Relaxed surfaces of Lu2Ti4Ga3N3 (Cmcm)

Miller indices refer to the conventional cell with roughly a = 9.3 Å, b = 5.3 Å, c = 13.4 Å. A slab's termination, or an adsorbate's site, needn't be the most stable one. Unless it was free, the lattice is the bulk crystal's, which may come from another functional.

A (310) slab (24 Ga, 16 Lu, 24 N and 32 Ti atoms), relaxed in PBEsol:
96
Lattice="9.3162 0 0 0 13.2493 0 0 0 27.6118" pbc="T T F"
Ga 3.666 9.937 7.745
Ga 8.733 9.937 7.768
Ga 6.225 9.937 8.403
Lu 1.553 8.151 8.928
Lu 1.553 11.723 8.928
Ti 4.652 7.753 9.04
Ti 4.652 12.121 9.04
Ti 7.75 7.699 9.074
Ti 7.75 12.175 9.074
N 6.175 0.02 9.714
N 0.004 6.636 9.729
N 6.175 6.604 9.714
N 3.116 6.697 9.745
N 0.004 13.238 9.729
N 3.116 13.176 9.745
Ga 4.058 9.937 10.398
Ga 8.359 9.937 10.373
Ti 1.594 0.964 10.608
Ti 1.594 5.661 10.608
Ti 4.629 0.994 10.69
Lu 7.732 1.38 10.696
Lu 7.732 5.245 10.696
Ti 4.629 5.63 10.69
Ga 3.088 3.312 10.887
Ga 1.539 9.937 11.446
Ti 3.105 7.697 11.631
Ti 9.276 7.686 11.587
Lu 6.223 8.106 11.628
Lu 6.223 11.768 11.628
Ti 3.105 12.177 11.631
Ti 9.276 12.188 11.587
Ga 0.589 3.312 11.686
Ga 5.593 3.312 11.726
N 1.542 0.008 12.437
N 1.542 6.617 12.437
N 4.648 0.001 12.474
N 4.648 6.624 12.474
N 7.766 6.634 12.478
N 7.766 13.24 12.478
Ga 3.72 9.937 13.092
Ga 8.676 9.937 13.076
Ti 6.206 1.038 13.325
Ti 6.206 5.586 13.325
Ti 0.018 1.034 13.357
Lu 3.075 1.449 13.368
Ga 7.77 3.312 13.419
Lu 3.075 5.175 13.368
Ti 0.018 5.59 13.357
Lu 1.57 8.074 14.243
Ga 6.191 9.937 14.192
Lu 1.57 11.8 14.243
Ti 4.626 7.659 14.255
Ti 7.755 7.663 14.287
Ti 4.626 12.215 14.255
Ti 7.755 12.211 14.287
Ga 0.924 3.312 14.52
Ga 5.284 3.312 14.536
N 6.195 0.009 15.133
N 9.312 -0.001 15.137
N 6.195 6.615 15.133
N 9.312 6.626 15.137
N 3.102 6.633 15.175
N 3.102 13.241 15.175
Ga 4.056 9.937 15.926
Ga 8.368 9.937 15.886
Ti 1.539 1.073 15.981
Ti 4.684 1.061 16.025
Lu 7.738 1.481 15.984
Lu 7.738 5.144 15.984
Ti 1.539 5.552 15.981
Ti 4.684 5.563 16.025
Ga 3.105 3.312 16.166
Ga 1.556 9.937 16.725
Ti 0.015 7.619 16.922
Lu 6.229 8.004 16.916
Lu 6.229 11.87 16.916
Ti 0.015 12.255 16.922
Ti 3.051 7.588 17.004
Ti 3.051 12.286 17.004
Ga 0.586 3.312 17.214
Ga 5.601 3.312 17.238
N 4.64 0.012 17.883
N 1.528 0.073 17.867
N 1.528 6.552 17.867
N 4.64 6.613 17.883
N 7.786 6.645 17.898
N 7.786 13.229 17.898
Ti 6.21 1.075 18.538
Ti 6.21 5.55 18.538
Ti 9.309 1.128 18.571
Ti 9.309 5.497 18.571
Lu 3.091 1.526 18.684
Lu 3.091 5.098 18.684
Ga 7.735 3.312 19.209
Ga 5.228 3.312 19.844
Ga 0.979 3.312 19.866

A (010) slab (24 Ga, 16 Lu, 24 N and 32 Ti atoms), relaxed in PBEsol:
96
Lattice="9.3024 0 0 0 13.2493 0 0 0 27.6444" pbc="T T F"
Ga 2.572 9.937 7.782
Ga 6.73 9.937 7.782
Ga 0 9.937 8.25
Ti 1.533 7.757 9.046
Ti 7.769 7.757 9.046
Lu 4.651 8.09 8.962
Lu 4.651 11.784 8.962
Ti 1.533 12.117 9.046
Ti 7.769 12.117 9.046
N 3.018 6.632 9.744
N 6.284 6.632 9.744
N 3.018 13.242 9.744
N 6.284 13.242 9.744
N 0 6.686 9.778
N 0 13.188 9.778
Ga 2.132 9.937 10.404
Ga 7.17 9.937 10.404
Lu 4.651 1.347 10.616
Lu 4.651 5.278 10.616
Ti 1.475 0.994 10.717
Ti 7.827 0.994 10.717
Ti 1.475 5.631 10.717
Ti 7.827 5.631 10.717
Ga 0 3.312 10.939
Ga 4.651 9.937 11.437
Ti 3.114 7.691 11.6
Ti 6.188 7.691 11.6
Ti 3.114 12.183 11.6
Ti 6.188 12.183 11.6
Ga 2.537 3.312 11.713
Ga 6.765 3.312 11.713
Lu 0 8.12 11.687
Lu 0 11.754 11.687
N 1.563 0.001 12.49
N 7.739 0.001 12.49
N 1.563 6.624 12.49
N 4.651 6.629 12.453
N 7.739 6.624 12.49
N 4.651 13.245 12.453
Ga 2.473 9.937 13.091
Ga 6.83 9.937 13.091
Ti 3.129 1.038 13.375
Ti 6.173 1.038 13.375
Lu 0 1.453 13.364
Ga 4.651 3.312 13.413
Lu 0 5.172 13.364
Ti 3.129 5.587 13.375
Ti 6.173 5.587 13.375
Ga 0 9.937 14.231
Ti 1.522 7.662 14.269
Ti 7.781 7.662 14.269
Lu 4.651 8.078 14.281
Lu 4.651 11.796 14.281
Ti 1.522 12.212 14.269
Ti 7.781 12.212 14.269
Ga 2.179 3.312 14.554
Ga 7.124 3.312 14.554
N 0 0.004 15.192
N 3.088 -0.001 15.154
N 6.214 -0.001 15.154
N 0 6.621 15.192
N 3.088 6.626 15.154
N 6.214 6.626 15.154
Ga 2.114 9.937 15.931
Ga 7.189 9.937 15.931
Ti 1.537 1.066 16.045
Ti 7.765 1.066 16.045
Lu 4.651 1.495 15.957
Lu 4.651 5.129 15.957
Ti 1.537 5.559 16.045
Ti 7.765 5.559 16.045
Ga 0 3.312 16.207
Ga 4.651 9.937 16.705
Ti 3.176 7.619 16.927
Ti 6.127 7.619 16.927
Ti 3.176 12.255 16.927
Ti 6.127 12.255 16.927
Lu 0 7.971 17.028
Lu 0 11.903 17.028
Ga 2.519 3.312 17.241
Ga 6.783 3.312 17.241
N 1.633 0.007 17.901
N 7.669 0.007 17.901
N 4.651 0.062 17.867
N 1.633 6.617 17.901
N 4.651 6.563 17.867
N 7.669 6.617 17.901
Ti 3.118 1.132 18.598
Ti 6.185 1.132 18.598
Ti 3.118 5.492 18.598
Ti 6.185 5.492 18.598
Lu 0 1.465 18.683
Lu 0 5.159 18.683
Ga 4.651 3.312 19.395
Ga 2.079 3.312 19.863
Ga 7.224 3.312 19.863

A (001) slab (6 Ga, 4 Lu, 6 N and 8 Ti atoms), relaxed in PBEsol with the first 9 atoms held:
24
Lattice="5.3814 0 0 2.6907 4.6512 0 0 0 26.6413" pbc="T T F"
N 0 0 10.932
N 2.691 1.57 10.932
N 5.381 3.081 10.932
Ti 0.915 1.521 11.964
Ti 3.606 3.13 11.964
Lu 3.561 0 12.397
Ga 1.063 0 14.245
Ga 4.857 2.181 14.245
Ga 2.166 2.47 14.245
Ga 4.417 0 7.632
Ga 5.849 2.279 7.655
Ga 3.158 2.373 7.655
Lu 1.808 0 9.375
Ti 4.46 1.524 9.9
Ti 7.15 3.128 9.9
Lu 3.551 0 16.085
Ti 0.911 1.52 16.531
Ti 3.602 3.131 16.531
N 5.372 0 17.567
N 2.687 1.575 17.561
N 5.377 3.076 17.561
Ti 4.448 1.513 18.57
Ti 7.139 3.138 18.57
Lu 1.82 0 19.045

A (110) slab (18 Ga, 12 Lu, 18 N and 24 Ti atoms), relaxed in PBEsol:
72
Lattice="5.3734 0 0 0 13.2493 0 0 0 27.7076" pbc="T T F"
Ga 3.821 9.937 7.545
Lu 1.087 8.138 7.655
Lu 1.087 11.736 7.655
N 2.721 0.001 7.81
Ti 4.33 1.052 7.775
Ti 4.33 5.572 7.775
N 2.721 6.624 7.81
Ga 0.45 3.312 8.157
Ga 3.201 3.312 8.604
Ti 1.739 1.062 9.125
Ti 1.739 5.562 9.125
N 5.363 6.65 9.11
N 5.363 13.223 9.11
Ti 3.606 7.67 9.289
Ti 3.606 12.204 9.289
Ga 2.193 9.937 9.808
Ga 4.856 9.937 10.065
Ga 1.602 3.312 10.727
Ti 0.851 7.652 10.739
Ti 0.851 12.222 10.739
N 2.654 0.009 10.756
Lu 4.445 1.461 10.787
Lu 4.445 5.163 10.787
N 2.654 6.615 10.756
Ti 1.81 1.032 12.299
Ti 1.81 5.593 12.299
N 0.01 6.63 12.311
Lu 3.593 8.096 12.3
Ga 1.049 9.937 12.288
Lu 3.593 11.778 12.3
N 0.01 13.244 12.311
Ga 3.185 3.312 12.951
Ga 0.511 3.312 13.191
Ti 4.455 1.038 13.821
Ti 4.455 5.586 13.821
N 2.679 0 13.854
N 2.679 6.625 13.854
Ti 0.902 7.663 13.886
Ti 0.902 12.211 13.886
Ga 4.846 9.937 14.517
Ga 2.173 9.937 14.757
N 5.348 0.005 15.397
Lu 1.764 1.472 15.408
Ga 4.309 3.312 15.42
Lu 1.764 5.153 15.408
N 5.348 6.619 15.397
Ti 3.547 7.656 15.408
Ti 3.547 12.218 15.408
Lu 0.913 8.086 16.92
Lu 0.913 11.788 16.92
Ti 4.506 1.027 16.969
Ti 4.506 5.598 16.969
N 2.704 6.634 16.951
Ga 3.756 9.937 16.98
N 2.704 13.24 16.951
Ga 0.501 3.312 17.642
Ga 3.164 3.312 17.899
Ti 1.751 1.045 18.419
Ti 1.751 5.579 18.419
N 5.368 0.026 18.597
N 5.368 6.599 18.597
Ti 3.618 7.687 18.582
Ti 3.618 12.187 18.582
Ga 2.156 9.937 19.104
Ga 4.908 9.937 19.551
N 2.636 -0.001 19.898
N 2.636 6.625 19.898
Ti 1.027 7.677 19.932
Ti 1.027 12.197 19.932
Lu 4.271 1.513 20.052
Lu 4.271 5.111 20.052
Ga 1.537 3.312 20.162

A (021) slab (24 Ga, 16 Lu, 24 N and 32 Ti atoms), relaxed in PBEsol with the first 43 atoms held:
96
Lattice="9.3024 0 0 -4.6512 13.5197 0 0 0 27.077" pbc="T T F"
Ga 4.651 10.062 11.338
Lu 4.651 5.23 11.546
Ti -1.521 5.663 11.505
Ti 1.521 5.663 11.505
N 0 0 11.72
N 3.081 0 11.72
N 6.221 0 11.72
Ti 3.13 7.856 11.936
Ti 6.172 7.856 11.936
Lu 0 8.289 11.895
Ga 0 3.458 12.103
Lu 4.651 1.608 12.282
Ti 1.521 1.193 12.412
Ti 7.781 1.193 12.412
Ga -2.47 10.378 12.894
Ga 2.47 10.378 12.894
N -1.57 7.028 13.039
N 1.57 7.028 13.039
N 4.651 7.028 13.039
Ga 2.47 3.677 13.184
Ga 6.832 3.677 13.184
Ti -1.521 12.862 13.665
Ti 1.521 12.862 13.665
Lu 4.651 12.447 13.796
Ga 0 10.598 13.975
Ti 3.13 6.199 14.141
Ti 6.172 6.199 14.141
Lu 0 5.766 14.183
N 1.57 0.536 14.357
N 4.651 0.536 14.357
N 7.733 0.536 14.357
Lu 4.651 8.825 14.531
Ti -1.521 8.392 14.573
Ti 1.521 8.392 14.573
Ga 4.651 3.993 14.74
Lu 0 2.144 14.919
Ti 3.13 1.729 15.049
Ti 6.172 1.729 15.049
Ga -2.181 10.914 15.531
Ga 2.181 10.914 15.531
N 0 7.563 15.676
N 3.081 7.563 15.676
N 6.221 7.563 15.676
Ga -2.577 9.329 7.772
Ga 2.577 9.329 7.772
Ga 0 9.443 8.3
Lu 4.651 11.401 8.557
Ti -1.544 11.742 8.572
Ti 1.544 11.742 8.572
N -3.031 12.986 9.046
N 3.031 12.986 9.046
N 0 12.93 9.081
Lu 4.651 7.681 9.264
Ti -1.54 7.407 9.435
Ti 1.54 7.407 9.435
Ga 4.651 2.835 9.642
Lu 0 1.011 9.669
Ti 3.167 0.633 9.798
Ti 6.135 0.633 9.798
Ga -2.127 9.845 10.317
Ga 2.127 9.845 10.317
N 0 6.506 10.379
N 3.035 6.517 10.376
N 6.267 6.517 10.376
Ga 2.301 3.111 10.533
Ga 7.001 3.111 10.533
Ti -3.127 12.304 11.063
Ti 3.127 12.304 11.063
Lu 0 11.904 11.218
Ga 2.2 4.217 15.84
Ga 7.103 4.217 15.84
Ti -3.169 13.394 16.29
Ti 3.169 13.394 16.29
Lu 0 13.06 16.437
Ga 4.651 11.104 16.532
Ti -1.529 6.688 16.732
Ti 1.529 6.688 16.732
Lu 4.651 6.235 16.781
N 0 1.067 17.041
N 3.037 1.045 17.07
N 6.265 1.045 17.07
Ti 3.178 8.892 17.196
Ti 6.124 8.892 17.196
Lu 0 9.248 17.216
Ga 0 4.497 17.413
Ti 1.541 2.265 17.536
Ti 7.761 2.265 17.536
Lu 4.651 2.634 17.554
N 4.651 8.024 18.358
N -1.603 8.072 18.357
N 1.603 8.072 18.357
Ga 2.49 4.652 18.572
Ga 6.813 4.652 18.572
Ti 3.068 7.135 19.186
Ti 6.235 7.135 19.186
Lu 0 6.699 19.33
